Computed properties of KRb3Sr4Bi4 (I4mm)

This crystal was built from RbSrBi (P4/nmm; itself a constructed crystal) by replacing 25% of the Rb by K in an ordered pattern.

Structure relaxed by HSE06 in our DFT code. Relaxed separately: r2SCAN (our DFT code) and the machine-learned potential MACE-MPA-0.

Computing times, on virtual CPUs of a shared AMD EPYC server
Method | k-points | One run
HSE06 (our DFT code) | 3×3×3 | 65 s on 4 CPUs
r2SCAN (our DFT code) | 3×3×3 | 84 s on 1 CPU
DD-RSH-CAM (our DFT code) | 2×2×2 | 60 s on 2 CPUs
MACE-MPA-0 | n/a | under 1 s on 1 CPU
One run is the wall time to compute the 12-atom cell from scratch, at fixed geometry with those k-points, plus any analysis of its bands, orbitals and charges, which differs between methods. One run of DD-RSH-CAM (our DFT code) leaves out the run for its permittivity.

Spin-orbit coupling is left out of the properties listed below, though the crystal holds Bi.

The crystal is tetragonal (I4mm). Its primitive cell in POSCAR format:
KRb3Sr4Bi4
1.0
-5.7304 5.7304 0
-5.7304 -5.7304 0
5.7304 0 8.7292
K Rb Sr Bi
1 3 4 4
Direct
0.937 0.937 0.374
0.436 0.436 0.3721
0.5643 0.0643 0.6285
0.0643 0.5643 0.6285
0 0 0.9999
0.5 0.5 0.9999
0 0.5 0.9999
0.5 0 0.9999
0.1453 0.1453 0.7905
0.6477 0.6477 0.7953
0.3528 0.8528 0.2056
0.8528 0.3528 0.2056

At 0 K, HSE06 finds no imaginary vibration at the zone centre, though PBEsol in our DFT code finds a vibration that is very soft or unstable.

Property | HSE06 | r2SCAN | MACE-MPA-0
Band gap (eV) | 1.16 | 1.11 | n/a
Formation energy (eV/atom) | −0.787 | −0.865 | −0.661
Volume per atom (Å³) | 47.77 | 47.63 | 46.35
Bulk modulus (GPa) | n/a | n/a | 12
Harmonic-mean electron mass (m_e) | n/a | 0.187 | n/a
Shear modulus (GPa) | n/a | n/a | 6

In HSE06 the gap is indirect. PBEsol+D3(BJ) in the program VASP disagrees on the band gap, giving 0.58 eV. PBEsol in our DFT code disagrees on the band gap, giving 0.66 eV.